Relaxed structures: Y7Pd2Se2

One point defect at a time was put into Y7Pd2Se2: Y vacancy (next to 2 Pd and 2 Se); Pd vacancy. The perfect cell has 33 atoms. Its lattice was held, and the atoms relaxed.

Y7Pd2Se2 (Imm2), relaxed in PBEsol:
{"group": "Imm2", "cell": {"a": 3.847, "b": 15.15, "c": 9.278}, "sites": [["Pd", "4d", 0, 0.239, 0.0865], ["Se", "2a", 0, 0, 0.3457], ["Se", "2b", 0, 0.5, 0.2523], ["Y", "2a", 0, 0, 0.0048], ["Y", "4d", 0, 0.1193, 0.5971], ["Y", "4d", 0, 0.3185, 0.3883], ["Y", "4d", 0, 0.3644, 0.7546]]}

Y7Pd2Se2 (Imm2), relaxed in r2SCAN+D3(BJ):
{"group": "Imm2", "cell": {"a": 3.887, "b": 15.245, "c": 9.374}, "sites": [["Pd", "4d", 0, 0.2396, 0.0874], ["Se", "2a", 0, 0, 0.3504], ["Se", "2b", 0, 0.5, 0.2497], ["Y", "2a", 0, 0, 0.9995], ["Y", "4d", 0, 0.1204, 0.5989], ["Y", "4d", 0, 0.3172, 0.3895], ["Y", "4d", 0, 0.3656, 0.7523]]}

A neutral Y vacancy (next to 2 Pd and 2 Se) in Y7Pd2Se2 (Imm2), 33-atom cell, relaxed in r2SCAN:
32
Lattice="0 0 -9.4574 -5.8576 7.6625 4.7287 5.8576 7.6625 -4.7287" pbc="T T T"
Y 3.924 5.624 -11.811
Y 3.914 9.713 -11.795
Se 1.953 7.694 -10.872
Y 1.953 12.526 -10.453
Y 1.953 2.807 -10.436
Pd -0.035 3.779 -8.677
Pd -0.077 11.61 -8.707
Y 1.953 5.882 -8.574
Y 1.953 9.563 -8.509
Se -0.006 7.69 -7.104
Se 3.911 7.69 -7.104
Se -0.008 15.294 -6.135
Y 0.107 4.796 -5.829
Y -0.006 10.479 -5.77
Y 1.953 7.645 -4.764
Y -1.905 7.64 -4.719
Y 5.81 7.64 -4.719
Pd -1.875 3.948 -3.978
Pd 1.953 11.302 -3.859
Pd -1.918 11.442 -3.948
Y 0.037 1.795 -3.808
Y 0.016 13.467 -3.786
Pd 1.953 4.024 -3.721
Y -0.019 5.624 -2.354
Y -3.905 5.587 -2.338
Y -0.008 9.713 -2.338
Se -1.944 7.631 -1.406
Y -2.059 12.459 -1.1
Y -1.947 2.816 -1.041
Y -1.969 5.805 0.943
Y -1.99 9.458 0.921
Se -3.905 7.644 2.405

A neutral Y vacancy (next to 2 Pd and 2 Se) in Y7Pd2Se2 (Imm2), 33-atom cell, relaxed in PBEsol:
32
Lattice="0 0 -9.2784 -5.7702 7.5752 4.6392 5.7702 7.5752 -4.6392" pbc="T T T"
Y 5.734 7.564 -13.827
Y 3.867 5.541 -11.552
Y 3.856 9.626 -11.54
Se 1.923 7.604 -10.734
Y 1.923 2.741 -10.253
Y 1.923 12.389 -10.289
Pd -0.08 11.496 -8.551
Pd -0.015 3.715 -8.491
Y 1.923 5.844 -8.433
Y 1.923 9.428 -8.369
Se -0.011 7.598 -6.935
Se 3.858 7.598 -6.935
Y 0.108 4.779 -5.729
Y -0.031 10.335 -5.673
Y 1.923 7.574 -4.596
Y -1.888 7.564 -4.548
Pd -1.844 3.921 -3.912
Pd -1.909 11.29 -3.852
Y 0.04 1.756 -3.766
Pd 1.923 11.156 -3.827
Pd 1.923 3.993 -3.665
Y 0.015 13.337 -3.744
Y -3.847 5.458 -2.27
Y -0.02 5.541 -2.274
Y -0.009 9.626 -2.261
Se -5.74 7.558 -1.452
Se -1.953 7.558 -1.452
Y -2.032 12.354 -1.089
Y -1.893 2.759 -1.033
Y -1.938 5.761 0.895
Y -1.964 9.331 0.873
Se -3.847 7.555 2.391

A neutral Y vacancy (next to 2 Pd and 2 Se) in Y7Pd2Se2 (Imm2), 33-atom cell, relaxed in r2SCAN+D3(BJ):
32
Lattice="0 0 -9.3738 -5.8307 7.6227 4.6869 5.8307 7.6227 -4.6869" pbc="T T T"
Y 5.788 7.607 -14.024
Y 3.909 5.59 -11.697
Y 3.896 9.671 -11.679
Se 1.944 7.653 -10.792
Y 1.944 12.469 -10.365
Y 1.944 2.778 -10.342
Pd -0.025 3.75 -8.592
Pd -0.08 11.546 -8.643
Y 1.944 5.859 -8.502
Y 1.944 9.506 -8.437
Se -0.009 7.648 -7.036
Se 3.896 7.648 -7.036
Se 0.006 15.223 -6.102
Y 0.113 4.783 -5.782
Y -0.013 10.416 -5.724
Y -1.901 7.607 -4.65
Y 1.944 7.611 -4.701
Pd -1.863 3.924 -3.956
Pd -1.918 11.372 -3.905
Y 0.043 1.78 -3.783
Pd 1.944 11.244 -3.84
Y 0.015 13.402 -3.759
Pd 1.944 4.005 -3.689
Y -3.887 5.541 -2.307
Y -0.021 5.59 -2.323
Y -0.009 9.671 -2.305
Se -1.949 7.6 -1.415
Y -2.057 12.406 -1.095
Y -1.93 2.793 -1.037
Y -1.958 5.78 0.928
Y -1.987 9.403 0.904
Se -3.887 7.603 2.39

A neutral Pd vacancy in Y7Pd2Se2 (Imm2), 33-atom cell, relaxed in r2SCAN:
32
Lattice="0 0 -9.4574 -5.8576 7.6625 4.7287 5.8576 7.6625 -4.7287" pbc="T T T"
Y 3.866 5.629 -11.814
Y 3.926 9.745 -11.791
Se 1.953 7.708 -10.877
Y 1.953 2.829 -10.465
Y 1.953 12.495 -10.483
Pd -0.052 11.647 -8.65
Pd 0.027 3.658 -8.546
Y 1.953 5.828 -8.538
Y 1.953 9.525 -8.515
Se -0.01 7.687 -7.113
Se 3.915 7.687 -7.113
Se -0.019 15.285 -6.12
Y -0.083 10.512 -5.793
Y 0.135 4.821 -5.718
Y -1.946 7.63 -4.772
Y 1.953 7.769 -4.783
Pd 1.953 11.323 -3.972
Pd -1.901 3.985 -3.921
Y 0.018 1.851 -3.816
Pd -1.979 11.32 -3.818
Y -0.018 13.46 -3.757
Y 0.039 5.629 -2.356
Y -3.905 9.609 -2.402
Y -3.905 5.575 -2.328
Y -0.021 9.745 -2.334
Se -1.934 7.622 -1.392
Y -1.869 2.849 -1.065
Y -2.087 12.484 -0.989
Y -0.006 15.292 -0.043
Y -1.971 9.513 0.913
Y -1.934 5.798 0.971
Se -3.905 7.679 2.332

A neutral Pd vacancy in Y7Pd2Se2 (Imm2), 33-atom cell, relaxed in PBEsol:
32
Lattice="0 0 -9.2784 -5.7702 7.5752 4.6392 5.7702 7.5752 -4.6392" pbc="T T T"
Y 3.807 5.543 -11.567
Y 3.868 9.662 -11.534
Se 1.923 7.622 -10.725
Y 1.923 2.763 -10.301
Y 1.923 12.384 -10.302
Y -0.006 15.117 -9.252
Pd -0.056 11.523 -8.503
Pd 0.036 3.61 -8.408
Y 1.923 5.788 -8.398
Y 1.923 9.397 -8.368
Se -0.006 7.593 -6.945
Se 3.853 7.593 -6.945
Se -0.018 15.112 -6.063
Y -0.084 10.364 -5.698
Y 0.136 4.804 -5.621
Y -1.918 7.542 -4.612
Y 1.923 7.692 -4.62
Pd -1.867 3.948 -3.864
Pd 1.923 11.175 -3.905
Y 0.023 1.801 -3.759
Pd -1.959 11.185 -3.769
Y -0.021 13.329 -3.708
Y -3.847 5.49 -2.259
Y 0.04 5.543 -2.289
Y -3.847 9.526 -2.333
Y -0.021 9.662 -2.255
Se -1.906 7.536 -1.424
Y -1.84 2.789 -1.059
Y -2.06 12.379 -0.981
Y -1.903 5.754 0.931
Y -1.947 9.376 0.88
Se -3.847 7.577 2.32

A neutral Pd vacancy in Y7Pd2Se2 (Imm2), 33-atom cell, relaxed in r2SCAN+D3(BJ):
32
Lattice="0 0 -9.3738 -5.8307 7.6227 4.6869 5.8307 7.6227 -4.6869" pbc="T T T"
Y 3.839 5.592 -11.704
Y 3.909 9.704 -11.675
Se 1.944 7.673 -10.792
Y 1.944 2.808 -10.385
Y 1.944 12.441 -10.396
Pd -0.054 11.584 -8.586
Pd 0.031 3.64 -8.475
Y 1.944 5.807 -8.467
Y 1.944 9.472 -8.44
Se -0.01 7.646 -7.044
Se 3.898 7.646 -7.044
Se -0.021 15.203 -6.081
Y 0.148 4.806 -5.661
Y -0.09 10.448 -5.749
Y -1.935 7.586 -4.71
Y 1.944 7.737 -4.721
Pd 1.944 11.265 -3.951
Pd -1.889 3.961 -3.899
Y 0.029 1.837 -3.788
Pd -1.974 11.263 -3.788
Y -0.021 13.396 -3.726
Y -3.887 9.56 -2.376
Y -3.887 5.536 -2.296
Y 0.049 5.592 -2.33
Y -0.022 9.704 -2.301
Se -1.923 7.58 -1.394
Y -1.853 2.825 -1.062
Y -2.092 12.428 -0.975
Y -0.008 15.209 -0.023
Y -1.972 9.459 0.899
Y -1.923 5.773 0.961
Se -3.887 7.634 2.319
